Relaxed surfaces of WAl (Fd-3m)

Miller indices refer to the conventional cell with roughly a = 6.2 Å. A slab's termination, or an adsorbate's site, needn't be the most stable one. Unless it was free, the lattice is the bulk crystal's, which may come from another functional.

A (111) slab (8 Al and 8 W atoms), relaxed in r2SCAN:
16
Lattice="4.3979 0 0 -2.199 3.8087 0 0 0 28.2059" pbc="T T F"
Al 2.199 0 7.48
W 2.199 2.539 8.355
W 0 1.27 9.07
Al 2.199 0 10.062
Al 2.199 2.539 10.952
W 0 1.27 11.876
W 2.199 0 12.728
Al 2.199 2.539 13.639
Al 0 1.27 14.567
W 2.199 0 15.478
W 2.199 2.539 16.33
Al 0 1.27 17.254
Al 2.199 0 18.144
W 2.199 2.539 19.136
W 0 1.27 19.851
Al 2.199 0 20.726

A (110) slab (14 Al and 14 W atoms), relaxed in r2SCAN:
28
Lattice="4.3979 0 0 0 6.2196 0 0 0 27.9338" pbc="T T F"
Al 1.099 2.335 7.257
Al 3.298 3.885 7.257
W 3.298 0.748 7.476
W 1.099 5.472 7.476
Al 1.099 0.794 9.566
W 3.298 2.331 9.57
W 1.099 3.889 9.57
Al 3.298 5.426 9.566
W 3.298 0.781 11.773
Al 1.099 2.337 11.768
Al 3.298 3.883 11.768
W 1.099 5.438 11.773
Al 1.099 0.776 13.967
W 3.298 2.326 13.967
W 1.099 3.893 13.967
Al 3.298 5.444 13.967
W 3.298 0.781 16.16
Al 1.099 2.337 16.166
Al 3.298 3.883 16.166
W 1.099 5.438 16.16
Al 1.099 0.794 18.368
W 3.298 2.331 18.363
W 1.099 3.889 18.363
Al 3.298 5.426 18.368
W 3.298 0.748 20.458
W 1.099 5.472 20.458
Al 1.099 2.335 20.677
Al 3.298 3.885 20.677

A (331) slab (16 Al and 16 W atoms), relaxed in r2SCAN:
32
Lattice="4.3979 0 0 2.199 9.5851 0 0 0 25.7983" pbc="T T F"
Al 3.299 2.155 7.497
W 1.099 0.634 7.839
Al 3.299 7.236 8.259
W 5.498 8.81 8.251
Al 5.498 5.817 8.659
W 3.299 4.331 9.199
W 1.101 2.838 9.343
Al 3.299 1.28 9.925
Al 3.299 9.291 10.218
W 5.498 7.822 10.64
W 3.298 6.309 10.928
Al 1.1 4.789 11.218
Al 3.299 3.296 11.644
W 1.1 1.77 12.027
W 3.299 0.266 12.369
Al 3.299 8.336 12.707
Al 5.497 6.799 13.091
W 3.298 5.283 13.429
W 1.099 3.78 13.772
Al 3.298 2.253 14.154
Al 1.099 0.76 14.58
W 5.497 8.825 14.871
W 3.298 7.313 15.158
Al 5.497 5.843 15.58
Al 3.298 4.269 15.874
W 1.098 2.711 16.455
W 3.297 1.218 16.599
Al 3.298 9.317 17.14
W 3.298 6.324 17.548
Al 5.497 7.898 17.54
W 5.498 4.915 17.959
Al 3.298 3.394 18.301

A (221) slab (20 Al and 20 W atoms), relaxed in r2SCAN:
40
Lattice="4.3979 0 0 0 13.1938 0 0 0 25.6243" pbc="T T F"
Al 3.298 2.019 7.565
W 1.099 0.558 8.066
Al 1.099 5.818 8.5
W 3.298 12.416 8.628
Al 1.099 10.871 8.726
W 3.298 4.317 9.009
Al 3.298 9.563 9.275
W 1.099 2.899 9.369
W 1.099 8.163 9.946
Al 3.298 1.423 10.094
W 3.298 6.686 10.224
Al 1.099 13.1 10.542
Al 1.099 5.146 10.959
W 3.298 11.731 11.127
Al 3.298 3.638 11.517
W 1.099 10.265 11.515
Al 3.298 8.813 11.899
W 1.099 2.152 12.123
Al 1.099 7.38 12.476
W 3.298 0.716 12.667
W 3.298 5.881 12.958
Al 1.099 12.41 13.149
W 1.099 4.445 13.501
Al 3.298 10.978 13.726
Al 3.298 2.959 14.108
W 1.099 9.526 14.11
W 3.298 8.059 14.498
Al 1.099 1.451 14.666
Al 1.099 6.691 15.083
W 3.298 13.104 15.4
Al 3.298 5.174 15.53
W 1.099 11.628 15.678
W 1.099 3.698 16.256
Al 3.298 10.228 16.349
W 3.298 2.28 16.615
Al 1.099 8.92 16.898
W 3.298 7.375 16.996
Al 1.099 0.779 17.124
W 1.099 6.039 17.559
Al 3.298 4.578 18.059

A (210) slab (32 Al and 32 W atoms), relaxed in r2SCAN:
64
Lattice="6.2196 0 0 0 13.9075 0 0 0 25.866" pbc="T T F"
Al 3.952 3.293 7.439
W 0.698 3.219 7.575
Al 2.361 1.123 7.89
Al 5.381 8.151 8.148
W 5.468 1.201 8.161
W 2.363 8.04 8.312
Al 0.701 5.936 8.538
Al 3.88 12.912 8.624
W 3.886 6.006 8.764
W 0.79 12.919 8.821
Al 2.377 10.757 9.21
W 5.471 10.786 9.356
W 2.291 3.872 9.464
Al 5.436 3.886 9.57
Al 0.817 1.759 10.135
W 3.864 1.771 10.145
W 0.809 8.73 10.204
Al 3.902 8.744 10.295
Al 2.306 6.612 10.796
W 5.435 6.59 10.844
W 2.33 13.555 10.814
Al 5.425 13.586 10.797
W 3.925 11.429 11.434
Al 0.788 11.457 11.404
W 0.781 4.544 11.598
Al 3.843 4.522 11.567
Al 2.31 2.423 12.232
W 5.436 2.432 12.223
W 2.329 9.417 12.335
Al 5.488 9.413 12.357
W 0.781 0.325 12.931
Al 3.89 0.353 12.926
Al 0.78 7.296 12.94
W 3.89 7.324 12.935
Al 2.378 12.144 13.509
W 5.439 12.14 13.531
W 2.326 5.217 13.643
Al 5.419 5.226 13.634
Al 0.733 3.127 14.298
W 3.891 3.106 14.268
W 0.815 10.128 14.432
Al 3.898 10.099 14.462
W 2.326 1.059 15.022
Al 5.416 1.038 15.07
Al 2.315 7.971 15.069
W 5.44 8.002 15.052
Al 0.792 12.813 15.571
W 0.754 5.878 15.721
Al 3.926 5.89 15.731
W 3.919 12.826 15.662
Al 2.326 3.763 16.296
W 5.4 3.777 16.402
W 2.361 10.771 16.51
Al 5.487 10.8 16.656
W 3.9 8.637 17.045
W 0.776 1.643 17.102
Al 0.77 8.645 17.242
Al 3.81 1.713 17.328
W 5.473 13.517 17.554
W 2.359 6.448 17.705
Al 2.271 13.406 17.718
Al 5.471 6.526 17.976
W 3.808 4.43 18.291
Al 0.842 4.356 18.427
